Relaxed structures from a DFT study of SiClI3 adsorbed on Si-terminated IrSi(011) (axes b < a < c)

They can include metastable forms and reference structures, such as a clean host or a free molecule. Learned potentials proposed many of the starting structures, and made any amorphous part.

A slab (ClI3Ir48Si49), relaxed in rev-vdW-DF2 with the first 48 atoms held:
101
Lattice="13.176 0 0 -5.5698 11.9409 0 0 0 27.5" pbc="T T F"
Si 6.923 2.416 6
Si -0.296 2.818 6
Si 2.237 5.401 6
Si 8.194 5.803 6
Si -2.449 8.386 6
Si 3.507 8.788 6
Si 6.04 11.371 6
Si -1.179 11.774 6
Ir 0.398 0.6 6.788
Ir 4.62 2.107 6.788
Ir 8.888 3.585 6.788
Ir -0.066 5.092 6.788
Ir 4.201 6.571 6.788
Ir 8.423 8.078 6.788
Ir -0.485 9.556 6.788
Ir 3.737 11.063 6.788
Ir 6.696 0.194 7.05
Ir 10.963 1.672 7.05
Ir 2.009 3.179 7.05
Ir 6.277 4.657 7.05
Ir -2.677 6.164 7.05
Ir 1.59 7.643 7.05
Ir 5.812 9.15 7.05
Ir -3.096 10.628 7.05
Si 2.703 0.961 7.837
Si 8.66 1.364 7.837
Si 11.193 3.947 7.837
Si 3.973 4.349 7.837
Si 6.506 6.932 7.837
Si -0.713 7.334 7.837
Si 1.82 9.917 7.837
Si 7.777 10.319 7.837
Si 12.434 0.724 8.916
Si 5.215 1.126 8.916
Si 7.747 3.709 8.916
Si 0.528 4.111 8.916
Si 3.061 6.694 8.916
Si 9.018 7.096 8.916
Si -1.625 9.68 8.916
Si 4.331 10.082 8.916
Ir 10.131 0.415 9.704
Ir 1.222 1.894 9.704
Ir 5.444 3.401 9.704
Ir 9.712 4.879 9.704
Ir 0.758 6.386 9.704
Ir 5.025 7.864 9.704
Ir -3.929 9.371 9.704
Ir 0.339 10.849 9.704
Ir 7.523 1.5 9.897
Ir -1.384 2.978 9.91
Ir 2.842 4.494 9.912
Ir 7.114 5.966 9.915
Ir -1.844 7.479 9.916
Ir 2.426 8.944 9.91
Ir 6.644 10.461 9.913
Ir -2.259 11.934 9.916
Si 3.516 2.277 10.741
Si -1.17 5.257 10.746
Si 2.636 11.227 10.73
Si 9.475 2.661 10.796
Si 4.824 5.643 10.751
Si 7.318 8.248 10.752
Si 0.137 8.623 10.757
Si -4.552 11.61 10.753
Si 0.121 2.164 11.877
Si 6.181 2.528 11.861
Si 8.625 5.145 11.884
Si 1.476 5.518 11.883
Si 3.937 8.136 11.882
Si -3.212 8.499 11.885
Si -0.756 11.12 11.882
Si 5.277 11.484 11.883
Ir 6.879 0.313 12.559
Ir 10.997 1.888 12.598
Ir 2.177 3.294 12.589
Ir 6.324 4.87 12.61
Ir -2.504 6.281 12.599
Ir 1.633 7.852 12.615
Ir 5.984 9.272 12.606
Ir -3.057 10.837 12.609
Ir 4.226 1.373 12.801
Ir -0.458 4.358 12.812
Ir 3.709 5.896 12.821
Ir 8.026 7.344 12.812
Ir -0.976 8.885 12.827
Ir 3.332 10.324 12.793
Ir 7.507 11.864 12.821
Ir 8.393 2.914 12.95
Si 9.134 0.654 13.433
Si 1.883 1.087 13.419
Si 4.421 3.658 13.381
Si 10.411 4.073 13.433
Si -0.249 6.642 13.412
Si 5.688 7.062 13.427
Si 8.239 9.626 13.421
Si 1.007 10.048 13.424
I 7.103 3.291 15.547
I 9.684 0.235 16.377
I 0.122 11.593 16.706
Si 7.506 1.285 17.055
Cl 7.637 1.768 19.056

A slab (ClI3Ir48Si49), relaxed in rev-vdW-DF2 with the first 48 atoms held:
101
Lattice="13.176 0 0 -5.5698 11.9409 0 0 0 27.5" pbc="T T F"
Si 6.923 2.416 6
Si -0.296 2.818 6
Si 2.237 5.401 6
Si 8.194 5.803 6
Si -2.449 8.386 6
Si 3.507 8.788 6
Si 6.04 11.371 6
Si -1.179 11.774 6
Ir 0.398 0.6 6.788
Ir 4.62 2.107 6.788
Ir 8.888 3.585 6.788
Ir -0.066 5.092 6.788
Ir 4.201 6.571 6.788
Ir 8.423 8.078 6.788
Ir -0.485 9.556 6.788
Ir 3.737 11.063 6.788
Ir 6.696 0.194 7.05
Ir 10.963 1.672 7.05
Ir 2.009 3.179 7.05
Ir 6.277 4.657 7.05
Ir -2.677 6.164 7.05
Ir 1.59 7.643 7.05
Ir 5.812 9.15 7.05
Ir -3.096 10.628 7.05
Si 2.703 0.961 7.837
Si 8.66 1.364 7.837
Si 11.193 3.947 7.837
Si 3.973 4.349 7.837
Si 6.506 6.932 7.837
Si -0.713 7.334 7.837
Si 1.82 9.917 7.837
Si 7.777 10.319 7.837
Si 12.434 0.724 8.916
Si 5.215 1.126 8.916
Si 7.747 3.709 8.916
Si 0.528 4.111 8.916
Si 3.061 6.694 8.916
Si 9.018 7.096 8.916
Si -1.625 9.68 8.916
Si 4.331 10.082 8.916
Ir 10.131 0.415 9.704
Ir 1.222 1.894 9.704
Ir 5.444 3.401 9.704
Ir 9.712 4.879 9.704
Ir 0.758 6.386 9.704
Ir 5.025 7.864 9.704
Ir -3.929 9.371 9.704
Ir 0.339 10.849 9.704
Ir 7.526 1.504 9.909
Ir -1.382 2.976 9.901
Ir 2.844 4.494 9.912
Ir -1.846 7.479 9.908
Ir 2.426 8.947 9.912
Ir 6.641 10.466 9.913
Ir -2.256 11.937 9.914
Ir 7.117 5.973 9.954
Si 3.502 2.276 10.74
Si -1.182 5.263 10.737
Si 7.311 8.267 10.741
Si 2.628 11.231 10.746
Si -4.548 11.608 10.747
Si 9.474 2.666 10.778
Si 4.811 5.652 10.755
Si 0.135 8.622 10.753
Si 6.155 2.495 11.841
Si 0.104 2.146 11.868
Si 8.656 5.129 11.886
Si 1.47 5.509 11.885
Si 3.922 8.138 11.881
Si -3.21 8.492 11.885
Si -0.756 11.111 11.888
Si 5.238 11.486 11.899
Ir 10.965 1.89 12.538
Ir 6.869 0.304 12.586
Ir 2.146 3.28 12.586
Ir 6.34 4.84 12.587
Ir -2.507 6.274 12.589
Ir 1.632 7.834 12.614
Ir 5.973 9.273 12.595
Ir -3.066 10.831 12.608
Ir 4.206 1.367 12.793
Ir -0.484 4.332 12.778
Ir 3.714 5.876 12.834
Ir 8.011 7.33 12.78
Ir -0.977 8.873 12.818
Ir 3.323 10.323 12.798
Ir 7.485 11.852 12.8
Ir 8.391 2.902 12.948
Si 1.857 1.074 13.418
Si 4.376 3.641 13.394
Si -0.262 6.62 13.408
Si 5.667 7.08 13.419
Si 8.231 9.611 13.405
Si 0.996 10.037 13.434
Si 9.124 0.667 13.543
Si 10.415 4.053 13.558
I 6.859 3.767 15.145
I 9.655 0.197 16.12
I 10.899 4.143 16.204
Si 9.045 2.532 17.434
Cl 10.184 2.139 19.176
